Relaxed structures: Sn(100) on Ti-ended Ti2GaC(0001) (211 MAX structure)

The metal film is strained to fit the substrate, and the learned potential PET-MAD placed it. DFT then relaxed the substrate's upper half and the film's two nearest planes, with the rest of the film rigid.

The strained film alone (40 Sn atoms), relaxed in r2SCAN+rVV10:
40
Lattice="-3.0612 5.3021 0 -13.7753 -7.9532 0 0 0 33.1295" pbc="T T F"
Sn -10.205 -4.806 19.033
Sn -14.383 -3.631 19.043
Sn -1.966 -0.043 19.037
Sn -6.119 1.111 19.048
Sn -13.009 -6.376 19.071
Sn -7.493 -3.236 19.062
Sn -11.628 -2.096 19.051
Sn -4.724 -1.616 19.063
Sn -8.847 -0.479 19.069
Sn -3.362 2.687 19.063
Sn -11.658 -5.621 21.713
Sn -15.716 -4.445 21.696
Sn -8.9 -4.033 21.711
Sn -12.975 -2.85 21.71
Sn -6.149 -2.429 21.704
Sn -10.213 -1.257 21.704
Sn -3.386 -0.841 21.722
Sn -7.469 0.346 21.72
Sn -0.636 0.724 21.719
Sn -4.713 1.919 21.706
Sn -12.588 -6.168 24.628
Sn -9.833 -4.577 24.628
Sn -14.807 -3.914 24.628
Sn -7.078 -2.986 24.628
Sn -12.052 -2.323 24.628
Sn -4.322 -1.396 24.628
Sn -9.297 -0.733 24.628
Sn -1.567 0.195 24.628
Sn -6.542 0.858 24.628
Sn -3.787 2.448 24.628
Sn -11.899 -5.77 27.562
Sn -15.496 -4.312 27.562
Sn -9.144 -4.179 27.562
Sn -12.741 -2.721 27.562
Sn -6.389 -2.589 27.562
Sn -9.986 -1.13 27.562
Sn -3.634 -0.998 27.562
Sn -7.231 0.46 27.562
Sn -0.879 0.593 27.562
Sn -4.475 2.051 27.562

The substrate's slab alone (24 C, 24 Ga and 48 Ti atoms), relaxed in r2SCAN+rVV10:
96
Lattice="-3.0612 5.3021 0 -13.7753 -7.9532 0 0 0 33.1295" pbc="T T F"
Ga -12.246 -7.069 5.5
Ga -13.776 -4.418 5.5
Ga -10.715 -4.418 5.5
Ga -7.654 -4.418 5.5
Ga -12.246 -1.767 5.5
Ga -9.184 -1.767 5.5
Ga -6.123 -1.767 5.5
Ga -3.062 -1.767 5.5
Ga -7.654 0.884 5.5
Ga -4.593 0.884 5.5
Ga -1.532 0.884 5.5
Ga -3.062 3.535 5.5
Ti -13.775 -6.185 7.637
Ti -10.714 -6.185 7.637
Ti -15.306 -3.534 7.637
Ti -12.244 -3.534 7.637
Ti -9.183 -3.534 7.637
Ti -6.122 -3.534 7.637
Ti -10.714 -0.883 7.637
Ti -7.653 -0.883 7.637
Ti -4.591 -0.883 7.637
Ti -1.53 -0.883 7.637
Ti -6.122 1.768 7.637
Ti -3.061 1.768 7.637
C -12.245 -5.302 8.8
C -9.183 -5.302 8.8
C -13.775 -2.651 8.8
C -10.714 -2.651 8.8
C -7.653 -2.651 8.8
C -4.592 -2.651 8.8
C -9.183 0 8.8
C -6.122 0 8.8
C -3.061 0 8.8
C 0 0 8.8
C -4.592 2.651 8.8
C -1.531 2.651 8.8
Ti -12.245 -7.07 9.931
Ti -13.775 -4.419 9.931
Ti -10.714 -4.418 9.931
Ti -7.653 -4.419 9.931
Ti -12.245 -1.767 9.931
Ti -9.184 -1.767 9.931
Ti -6.122 -1.767 9.931
Ti -3.061 -1.767 9.931
Ti -7.653 0.884 9.931
Ti -4.592 0.884 9.931
Ti -1.531 0.884 9.931
Ti -3.061 3.535 9.931
Ga -13.775 -6.186 12.116
Ga -10.714 -6.186 12.116
Ga -15.306 -3.535 12.116
Ga -12.245 -3.535 12.116
Ga -9.184 -3.535 12.116
Ga -6.122 -3.535 12.116
Ga -10.714 -0.884 12.116
Ga -7.653 -0.884 12.116
Ga -4.592 -0.884 12.116
Ga -1.531 -0.884 12.116
Ga -6.122 1.767 12.116
Ga -3.061 1.767 12.116
Ti -12.246 -7.07 14.291
Ti -13.776 -4.419 14.291
Ti -10.715 -4.419 14.291
Ti -7.654 -4.419 14.291
Ti -12.246 -1.767 14.291
Ti -9.185 -1.767 14.291
Ti -6.123 -1.767 14.291
Ti -3.062 -1.767 14.291
Ti -7.654 0.884 14.291
Ti -4.593 0.884 14.291
Ti -1.532 0.884 14.291
Ti -3.062 3.535 14.291
C -12.246 -5.302 15.458
C -9.185 -5.302 15.458
C -13.777 -2.651 15.458
C -10.715 -2.651 15.458
C -7.654 -2.651 15.458
C -4.593 -2.651 15.458
C -9.185 0 15.458
C -6.124 0 15.458
C -3.062 0 15.458
C -0.001 0.001 15.458
C -4.593 2.652 15.458
C -1.532 2.652 15.458
Ti -13.776 -6.185 16.573
Ti -10.715 -6.185 16.573
Ti -15.307 -3.534 16.573
Ti -12.245 -3.534 16.573
Ti -9.184 -3.534 16.573
Ti -6.123 -3.534 16.573
Ti -10.715 -0.883 16.573
Ti -7.654 -0.883 16.573
Ti -4.593 -0.883 16.573
Ti -1.531 -0.883 16.573
Ti -6.123 1.768 16.573
Ti -3.062 1.768 16.573

The strained film alone (40 Sn atoms), relaxed in r2SCAN+rVV10:
40
Lattice="-3.0612 5.3021 0 -13.7753 -7.9532 0 0 0 33.1295" pbc="T T F"
Sn -12.946 -6.659 19.042
Sn -10.191 -5.069 19.042
Sn -14.31 -3.912 19.044
Sn -7.436 -3.478 19.042
Sn -11.554 -2.322 19.044
Sn -4.681 -1.887 19.042
Sn -8.8 -0.731 19.044
Sn -1.926 -0.297 19.042
Sn -6.044 0.86 19.044
Sn -3.289 2.45 19.044
Sn -11.584 -5.871 21.684
Sn -8.829 -4.28 21.684
Sn -12.947 -3.123 21.687
Sn -6.074 -2.689 21.684
Sn -10.193 -1.532 21.687
Sn -3.319 -1.099 21.684
Sn -7.437 0.058 21.687
Sn -0.564 0.492 21.684
Sn -4.682 1.649 21.687
Sn -1.927 3.24 21.687
Sn -12.526 -6.416 24.599
Sn -9.771 -4.826 24.599
Sn -14.745 -4.163 24.599
Sn -7.016 -3.235 24.599
Sn -11.991 -2.572 24.599
Sn -4.261 -1.644 24.599
Sn -9.235 -0.982 24.599
Sn -1.506 -0.054 24.599
Sn -6.48 0.609 24.599
Sn -3.725 2.2 24.599
Sn -11.837 -6.019 27.533
Sn -15.434 -4.561 27.533
Sn -9.082 -4.428 27.533
Sn -12.679 -2.97 27.533
Sn -6.327 -2.837 27.533
Sn -9.924 -1.379 27.533
Sn -3.572 -1.247 27.533
Sn -7.169 0.211 27.533
Sn -0.817 0.344 27.533
Sn -4.414 1.802 27.533
